Relaxed crystal structures

MgAlPO (Pnma), relaxed in r2SCAN+rVV10:
{"group": "Pnma", "cell": {"a": 5.267, "b": 3.645, "c": 12.518}, "sites": [["Mg", "4c", 0.2449, 0.25, 0.0856], ["Al", "4c", 0.1528, 0.25, 0.8147], ["P", "4c", 0.2333, 0.25, 0.4167], ["O", "4c", 0.3089, 0.25, 0.6881]]}

MgAlPO (Cmc21), relaxed in r2SCAN+rVV10:
{"group": "Cmc2_1", "cell": {"a": 3.713, "b": 13.757, "c": 5.297}, "sites": [["Al", "4a", 0, 0.0613, 0.152], ["O", "4a", 0, 0.0501, 0.8201], ["Mg", "4a", 0, 0.1732, 0.6307], ["P", "4a", 0, 0.6549, 0.2884]]}

MgAlPO (P2), relaxed in r2SCAN+rVV10:
{"group": "P2", "cell": {"a": 5.241, "b": 5.787, "c": 40.237, "beta": 91.88}, "sites": [["O", "1a", 0, 0, 0], ["O", "1a", 0, 0.501, 0], ["O", "1c", 0.5, 0.2509, 0], ["O", "1c", 0.5, 0.7503, 0], ["Mg", "2e", 0.672, 0.0009, 0.0298], ["Mg", "2e", 0.6733, 0.5, 0.03], ["Mg", "2e", 0.171, 0.2512, 0.0304], ["Mg", "2e", 0.1726, 0.7501, 0.0304], ["O", "2e", 0.345, 0.0022, 0.0602], ["O", "2e", 0.341, 0.4998, 0.06], ["O", "2e", 0.8473, 0.2476, 0.0605], ["O", "2e", 0.8448, 0.7527, 0.0606], ["Mg", "2e", 0.0097, -0.0026, 0.0902], ["Mg", "2e", 0.0085, 0.5054, 0.093], ["Mg", "2e", 0.5192, 0.255, 0.0892], ["Mg", "2e", 0.5277, 0.7452, 0.09], ["O", "2e", 0.6517, 0.012, 0.1229], ["O", "2e", 0.6843, 0.4896, 0.1179], ["O", "2e", 0.1884, 0.2445, 0.1233], ["O", "2e", 0.2152, 0.7595, 0.1188], ["Mg", "2e", 0.8655, 0.2245, 0.1543], ["Mg", "2e", 0.3964, 0.5263, 0.15], ["Al", "2e", 0.3493, -0.0055, 0.1438], ["P", "2e", 0.1686, -0.041, 0.1938], ["P", "2e", 0.6581, 0.4351, 0.1983], ["Al", "2e", 0.4292, 0.1862, 0.2308], ["Al", "2e", 0.9324, 0.6864, 0.2274], ["P", "2e", 0.696, -0.0656, 0.2627], ["P", "2e", 0.1857, 0.4417, 0.2631], ["Al", "2e", 0.9465, 0.1898, 0.2969], ["Al", "2e", 0.451, 0.687, 0.2967], ["P", "2e", 0.2088, -0.0606, 0.3304], ["P", "2e", 0.7058, 0.4375, 0.3309], ["Al", "2e", 0.4649, 0.1879, 0.3647], ["Al", "2e", 0.9667, 0.6889, 0.3643], ["P", "2e", 0.7249, -0.0619, 0.3984], ["P", "2e", 0.2238, 0.4388, 0.3984], ["Al", "2e", 0.9826, 0.1886, 0.4323], ["Al", "2e", 0.4831, 0.6883, 0.4322], ["P", "2e", 0.2415, -0.0615, 0.4661], ["P", "2e", 0.7413, 0.4384, 0.4662], ["Al", "1d", 0.5, 0.1883, 0.5], ["Al", "1b", 0, 0.6886, 0.5]]}

MgAlPO (I-4m2), relaxed in r2SCAN+rVV10:
{"group": "I-4m2", "cell": {"a": 4.028, "c": 30.358}, "sites": [["Al", "2a", 0, 0, 0], ["O", "4f", 0, 0.5, 0.9982], ["O", "4e", 0, 0, 0.0604], ["Mg", "4f", 0, 0.5, 0.0627], ["Mg", "4f", 0, 0.5, 0.9314], ["P", "4e", 0, 0, 0.6198], ["Al", "4f", 0, 0.5, 0.164], ["P", "4e", 0, 0, 0.2069], ["Al", "2d", 0, 0.5, 0.75]]}

MgAlPO (Pca21), relaxed in r2SCAN+rVV10:
{"group": "Pca2_1", "cell": {"a": 5.441, "b": 9.016, "c": 5.096}, "sites": [["Al", "4a", 0.413, 0.0907, 0.28], ["O", "4a", 0.3713, 0.0331, 0.6203], ["P", "4a", 0.4954, 0.333, 0.2215], ["Mg", "4a", 0.5138, 0.3766, 0.7231]]}

MgAlPO (Imm2), relaxed in r2SCAN+rVV10:
{"group": "Imm2", "cell": {"a": 4.034, "b": 95.734, "c": 5.769}, "sites": [["O", "2a", 0, 0, 0.25], ["O", "2a", 0, 0, 0.7493], ["Mg", "2b", 0, 0.5, 0.2496], ["Mg", "2b", 0, 0.5, 0.7498], ["Mg", "4d", 0, 0.0157, -0.0003], ["Mg", "4d", 0, 0.0158, 0.4997], ["O", "4d", 0, 0.5158, -0.0003], ["O", "4d", 0, 0.5157, 0.4996], ["O", "4d", 0, 0.0314, 0.2527], ["O", "4d", 0, 0.0314, 0.7466], ["Mg", "4d", 0, 0.5315, 0.2491], ["Mg", "4d", 0, 0.5315, 0.7503], ["Mg", "4d", 0, 0.0464, -0.0007], ["Mg", "4d", 0, 0.048, 0.5], ["O", "4d", 0, 0.5482, -0.0005], ["O", "4d", 0, 0.5468, 0.4999], ["O", "4d", 0, 0.0623, 0.2331], ["O", "4d", 0, 0.0623, 0.7654], ["Mg", "4d", 0, 0.5633, 0.2513], ["Mg", "4d", 0, 0.5632, 0.7484], ["Al", "4d", 0, 0.0759, 0.0006], ["P", "4d", 0, 0.5859, 0.5076], ["P", "4d", 0, 0.101, 0.4976], ["Al", "4d", 0, 0.6052, 0.2106], ["Al", "4d", 0, 0.1213, 0.2512], ["P", "4d", 0, 0.6224, 0.5087], ["P", "4d", 0, 0.1414, 0.5052], ["Al", "4d", 0, 0.642, 0.2494], ["Al", "4d", 0, 0.1612, 0.2495], ["P", "4d", 0, 0.6615, 0.5069], ["P", "4d", 0, 0.181, 0.5063], ["Al", "4d", 0, 0.6811, 0.2491], ["Al", "4d", 0, 0.2007, 0.2492], ["P", "4d", 0, 0.7008, 0.5065], ["P", "4d", 0, 0.2204, 0.5064], ["Al", "4d", 0, 0.7205, 0.2493], ["Al", "4d", 0, 0.2401, 0.2493], ["P", "4d", 0, 0.7402, 0.5065]]}

MgAlPO (Pna21), relaxed in r2SCAN+rVV10:
{"group": "Pna2_1", "cell": {"a": 6.805, "b": 6.928, "c": 5.324}, "sites": [["Al", "4a", 0.0433, 0.1059, 0], ["O", "4a", 0.0496, 0.1064, 0.3433], ["P", "4a", 0.1343, 0.6263, 0.3794], ["Mg", "4a", 0.1321, 0.6447, 0.8979]]}

MgAlPO (Cmc21), relaxed in r2SCAN+rVV10:
{"group": "Cmc2_1", "cell": {"a": 3.647, "b": 12.523, "c": 5.265}, "sites": [["Al", "4a", 0, 0.0646, 0.153], ["O", "4a", 0, 0.062, 0.8089], ["Mg", "4a", 0, 0.6644, 0.7541], ["P", "4a", 0, 0.6664, 0.2665]]}

MgAlPO (P2), relaxed in r2SCAN+rVV10:
{"group": "P2", "cell": {"a": 5.29, "b": 5.732, "c": 24.2, "beta": 90.88}, "sites": [["O", "1a", 0, 0.995, 0], ["O", "1a", 0, 0.5263, 0], ["O", "1c", 0.5, 0.2586, 0], ["O", "1c", 0.5, 0.7585, 0], ["Mg", "2e", 0.6558, 1.0048, 0.0515], ["Mg", "2e", 0.6396, 0.5114, 0.0575], ["Mg", "2e", 0.1689, 0.2629, 0.0477], ["Al", "2e", 0.1608, 0.7547, 0.0506], ["O", "2e", 0.3122, 1.0001, 0.0929], ["O", "2e", 0.2976, 0.522, 0.0919], ["O", "2e", 0.8067, 0.2521, 0.1057], ["O", "2e", 0.8694, 0.7618, 0.091], ["Mg", "2e", 0.5225, 0.1344, 0.159], ["Mg", "2e", -0.0021, 0.5207, 0.1489], ["Mg", "2e", 0.0172, 1.0056, 0.1466], ["P", "2e", 0.7385, 0.8028, 0.2154], ["P", "2e", 0.2114, 0.2892, 0.222], ["Al", "2e", 0.9778, 0.0339, 0.2783], ["Al", "2e", 0.4862, 0.549, 0.2723], ["P", "2e", 0.2435, 0.7897, 0.3318], ["P", "2e", 0.7336, 0.298, 0.3309], ["Al", "2e", 0.4916, 0.0463, 0.3876], ["Al", "2e", 0.9927, 0.5418, 0.3875], ["P", "2e", 0.7469, 0.7946, 0.4434], ["P", "2e", 0.2452, 0.2933, 0.4442], ["Al", "1b", 0, 0.0426, 0.5], ["Al", "1d", 0.5, 0.5454, 0.5]]}
